Relaxed surfaces of CdZn2F6 (Pbcn)

Miller indices refer to the conventional cell with roughly a = 14.6 Å, b = 5.8 Å, c = 5.3 Å. A slab's termination, or an adsorbate's site, needn't be the most stable one. Unless it was free, the lattice is the bulk crystal's, which may come from another functional.

A (010) slab (8 Cd, 48 F and 16 Zn atoms), relaxed in r2SCAN:
72
Lattice="5.2785 0 0 0 14.7882 0 0 0 24.7416" pbc="T T F"
F 2.698 6.051 7.242
F 5.22 8.737 7.242
F 2.482 1.395 7.299
F 0.158 13.394 7.299
F 0.309 3.856 7.477
F 2.33 10.932 7.477
Zn 4.069 4.942 7.905
Zn 3.849 9.846 7.905
Cd 3.959 0 8.003
Cd 1.32 7.394 8.376
Zn 1.492 2.594 8.489
Zn 1.147 12.194 8.489
F 5.26 1.405 9.041
F 3.172 3.591 8.968
F 4.745 11.197 8.968
F 2.658 13.383 9.041
F 4.904 6.207 9.093
F 3.014 8.581 9.093
F 2.623 1.31 9.974
F 0.016 13.479 9.974
F 2.265 6.124 10.1
F 0.374 8.664 10.1
F 0.648 3.551 10.231
F 1.991 11.237 10.231
Zn 4.174 2.506 10.48
Zn 3.744 12.283 10.48
Cd 3.959 7.394 10.851
Cd 1.32 0 11.195
Zn 1.591 4.828 11.414
Zn 1.048 9.961 11.414
F 3.352 3.819 11.711
F 4.566 10.969 11.711
F 4.857 1.236 11.81
F 3.061 13.552 11.81
F 0.051 6.045 11.978
F 2.588 8.743 11.978
F 2.69 6.045 12.764
F 5.228 8.743 12.764
F 2.218 1.236 12.931
F 0.421 13.552 12.931
F 0.713 3.819 13.03
F 1.927 10.969 13.03
Zn 4.231 4.828 13.328
Zn 3.687 9.961 13.328
Cd 3.959 0 13.546
Cd 1.32 7.394 13.89
Zn 1.535 2.506 14.261
Zn 1.104 12.283 14.261
F 3.288 3.551 14.51
F 4.63 11.237 14.51
F 4.904 6.124 14.641
F 3.013 8.664 14.641
F 5.262 1.31 14.767
F 2.656 13.479 14.767
F 2.264 6.207 15.649
F 0.375 8.581 15.649
F 2.621 1.405 15.701
F 0.019 13.383 15.701
F 0.533 3.591 15.773
F 2.106 11.197 15.773
Zn 4.131 2.594 16.253
Zn 3.787 12.194 16.253
Cd 3.959 7.394 16.366
Cd 1.32 0 16.738
Zn 1.43 4.942 16.836
Zn 1.209 9.846 16.836
F 2.949 3.856 17.265
F 4.969 10.932 17.265
F 5.121 1.395 17.443
F 2.797 13.394 17.443
F 0.059 6.051 17.5
F 2.58 8.737 17.5

A (310) slab (12 Cd, 72 F and 24 Zn atoms), relaxed in r2SCAN:
108
Lattice="5.2785 0 0 0 22.3485 0 0 0 24.3158" pbc="T T F"
F 3.242 1.768 7.222
F 2.991 9.111 7.189
F 4.676 12.942 7.222
F 4.927 20.286 7.189
F 0.182 5.811 7.412
F 2.458 16.985 7.412
Cd 1.292 8.008 7.771
F 0.407 10.18 7.779
Cd 1.347 19.182 7.771
F 2.232 21.354 7.779
Zn 1.709 0.887 7.917
F 0.745 2.817 7.947
F 2.66 6.228 7.876
Zn 0.93 12.061 7.917
F 1.894 13.992 7.947
F 5.258 17.402 7.876
Zn 1.555 4.582 8.116
Zn 1.084 15.756 8.116
F 0.006 0.489 8.791
F 3.347 4.027 8.839
F 2.634 11.664 8.791
F 4.571 15.201 8.839
Zn 4.228 2.252 8.892
Zn 3.689 13.426 8.892
Zn 4.216 5.921 9.077
F 4.866 7.767 9.112
Cd 3.882 9.815 9.087
Zn 3.702 17.096 9.077
F 3.052 18.941 9.112
Cd 4.036 20.99 9.087
F 2.657 1.123 9.682
F 5.261 12.297 9.682
F 2.207 8.52 9.809
F 0.432 19.694 9.809
F 0.634 5.033 9.85
F 2.005 16.207 9.85
F 4.874 2.435 10.769
F 3.044 13.609 10.769
F 3.321 5.958 10.893
F 4.597 17.132 10.893
F 5.177 9.874 10.963
F 2.741 21.048 10.963
Cd 1.323 1.236 11.471
F 2.566 10.61 11.533
Cd 1.316 12.41 11.471
F 0.073 21.784 11.533
F 2.19 3.333 11.583
Zn 1.541 5.195 11.608
Zn 1.508 8.808 11.605
F 0.45 14.507 11.583
Zn 1.099 16.37 11.608
Zn 1.131 19.982 11.605
F 0.645 7.037 11.802
F 1.994 18.211 11.802
F 3.284 8.325 12.514
F 4.634 19.499 12.514
F 3.089 0.855 12.732
Zn 4.148 6.554 12.711
Zn 4.18 10.167 12.707
F 4.829 12.029 12.732
Zn 3.77 17.728 12.711
Zn 3.738 21.341 12.707
Cd 3.955 2.952 12.845
F 5.205 4.752 12.783
Cd 3.963 14.126 12.845
F 2.712 15.926 12.783
F 2.538 5.488 13.353
F 0.682 9.404 13.423
F 0.102 16.662 13.353
F 1.958 20.578 13.423
F 0.404 1.753 13.547
F 2.235 12.927 13.547
F 4.847 6.842 14.507
F 3.273 10.329 14.465
F 3.071 18.016 14.507
F 4.644 21.503 14.465
F 2.622 3.065 14.633
F 0.017 14.239 14.633
Cd 1.243 5.546 15.228
F 2.227 7.595 15.204
Zn 1.577 9.44 15.239
Cd 1.397 16.721 15.228
F 0.413 18.769 15.204
Zn 1.062 20.615 15.239
Zn 1.05 1.936 15.423
Zn 1.589 13.11 15.423
F 1.931 0.161 15.477
F 5.273 3.698 15.525
F 0.708 11.335 15.477
F 2.645 14.873 15.525
Zn 4.194 10.78 16.2
Zn 3.724 21.954 16.2
F 4.534 1.37 16.368
Zn 3.57 3.301 16.398
F 0.02 9.134 16.44
F 3.384 12.544 16.368
Zn 4.348 14.475 16.398
F 2.619 20.308 16.44
F 3.046 5.182 16.537
Cd 3.932 7.354 16.545
F 4.871 16.356 16.537
Cd 3.986 18.529 16.545
F 2.821 9.551 16.904
F 5.097 20.725 16.904
F 2.037 2.419 17.094
F 0.351 6.25 17.127
F 0.602 13.594 17.094
F 2.288 17.425 17.127

A (021) slab (20 Cd, 120 F and 40 Zn atoms), relaxed in r2SCAN:
180
Lattice="11.9435 0 0 0 14.7882 0 0 0 26.2392" pbc="T T F"
F 4.806 8.089 7
F 10.778 14.093 7
F 4.876 3.535 7.193
F 10.848 3.859 7.193
F 7.699 8.798 7.218
F 1.727 13.384 7.218
F 7.824 3.43 7.251
F 1.852 3.964 7.251
F 1.449 8.955 7.269
F 7.421 13.227 7.269
Cd 2.97 7.502 7.813
Cd 8.942 14.68 7.813
Zn 3.246 2.858 7.957
Zn 9.218 4.537 7.957
F 10.533 8.735 8.003
F 4.561 13.447 8.003
Zn 6.315 2.646 8.194
Zn 0.343 4.748 8.194
Zn 8.886 9.834 8.234
Zn 2.915 12.349 8.234
Cd 6.38 7.485 8.364
Cd 0.408 14.698 8.364
Zn 0.204 9.74 8.483
Zn 6.176 12.442 8.483
F 4.647 1.511 8.595
F 10.618 5.883 8.595
F 7.441 1.129 8.844
F 10.537 1.237 8.838
F 1.909 1.519 8.789
F 7.881 5.875 8.789
F 4.565 6.157 8.838
F 1.469 6.265 8.844
F 4.293 11.106 8.913
F 10.265 11.076 8.913
F 7.32 10.95 9.051
F 1.349 11.233 9.051
F 0.234 3.58 9.811
F 3.157 3.689 9.804
F 9.128 3.705 9.804
F 6.206 3.815 9.811
F 2.934 8.601 9.768
F 8.906 13.581 9.768
F 8.472 8.689 9.858
F 2.5 13.493 9.858
Cd 10.291 7.409 10.123
F 0.182 8.687 10.126
F 5.755 8.795 10.095
F 11.727 13.387 10.095
F 6.154 13.496 10.126
Cd 4.319 14.774 10.123
Zn 10.579 2.461 10.368
Zn 4.608 4.933 10.368
Zn 4.135 9.945 10.54
Zn 10.107 12.237 10.54
Zn 1.759 2.506 10.712
Zn 7.731 4.888 10.712
Zn 7.274 9.917 10.93
Zn 1.302 12.266 10.93
Cd 7.645 0.071 11.084
F 0.176 1.318 11.099
F 6.148 6.076 11.099
Cd 1.673 7.323 11.084
F 5.833 1.302 11.282
F 11.805 6.092 11.282
F 3.001 1.207 11.463
F 9.379 1.315 11.537
F 3.407 6.079 11.537
F 8.972 6.187 11.463
F 5.634 10.988 11.496
F 11.605 11.194 11.496
F 2.661 10.957 11.553
F 8.633 11.226 11.553
F 10.257 8.634 12.111
F 4.285 13.549 12.111
F 10.542 3.502 12.205
F 7.582 3.588 12.247
F 1.61 3.806 12.247
F 4.57 3.892 12.205
F 3.937 8.824 12.29
F 9.909 13.359 12.29
F 7.33 8.666 12.451
F 1.358 13.516 12.451
Cd 11.529 0.008 12.807
Zn 5.889 2.562 12.811
Zn 11.861 4.832 12.811
Cd 5.557 7.386 12.807
F 1.158 8.728 12.773
F 7.129 13.454 12.773
Zn 11.454 9.913 13.006
Zn 5.482 12.269 13.006
Zn 9.073 2.519 13.234
Zn 3.101 4.875 13.234
Cd 8.998 7.402 13.432
Zn 2.694 9.957 13.428
Zn 8.666 12.226 13.428
Cd 3.026 14.78 13.432
F 7.426 1.334 13.466
F 1.454 6.06 13.466
F 1.254 1.272 13.788
F 7.226 6.122 13.788
F 4.646 1.429 13.949
F 10.618 5.965 13.949
F 9.986 10.896 14.034
F 1.002 10.983 13.992
F 6.973 11.2 13.992
F 4.014 11.286 14.034
F 10.27 1.239 14.128
F 4.298 6.155 14.128
F 2.95 3.594 14.744
F 5.922 3.563 14.687
F 8.922 3.8 14.744
F 11.894 3.831 14.687
F 11.148 8.709 14.703
F 5.176 13.473 14.703
F 5.583 8.601 14.776
F 11.555 13.581 14.776
F 2.75 8.696 14.957
F 8.722 13.486 14.957
F 8.408 8.712 15.14
F 2.436 13.47 15.14
Cd 0.939 7.465 15.155
Cd 6.911 14.717 15.155
Zn 1.31 2.523 15.309
Zn 7.282 4.872 15.309
Zn 6.825 9.9 15.527
Zn 0.853 12.282 15.527
Zn 4.449 2.551 15.699
Zn 10.421 4.843 15.699
Zn 9.948 9.856 15.871
Zn 3.976 12.327 15.871
Cd 10.236 0.015 16.117
F 8.401 1.293 16.113
F 2.828 1.401 16.144
F 8.8 5.993 16.144
F 2.43 6.102 16.113
Cd 4.264 7.379 16.117
F 0.112 1.295 16.381
F 6.084 6.099 16.381
F 8.349 10.974 16.428
F 5.427 11.084 16.435
F 11.399 11.099 16.435
F 2.378 11.209 16.428
F 5.65 1.207 16.471
F 11.621 6.187 16.471
F 1.263 3.556 17.188
F 7.235 3.839 17.188
F 4.291 3.712 17.326
F 10.263 3.682 17.326
F 1.143 8.523 17.395
F 9.99 8.631 17.401
F 6.674 8.914 17.45
F 0.703 13.269 17.45
F 4.019 13.551 17.401
F 7.115 13.659 17.395
F 3.937 8.905 17.644
F 9.909 13.277 17.644
Zn 8.38 2.346 17.756
Zn 2.408 5.048 17.756
Cd 2.204 0.091 17.875
Cd 8.176 7.304 17.875
Zn 11.641 2.44 18.005
Zn 5.669 4.954 18.005
Zn 2.269 10.04 18.045
Zn 8.241 12.143 18.045
F 9.994 1.341 18.236
F 4.023 6.053 18.236
Zn 5.337 10.252 18.282
Zn 11.309 11.931 18.282
Cd 5.614 0.108 18.426
Cd 11.585 7.286 18.426
F 0.885 1.404 19.021
F 7.134 1.561 18.971
F 1.162 5.833 18.971
F 6.856 5.99 19.021
F 0.759 10.824 18.988
F 3.707 10.929 19.046
F 9.679 11.253 19.046
F 6.731 11.358 18.988
F 3.777 0.695 19.239
F 9.749 6.699 19.239
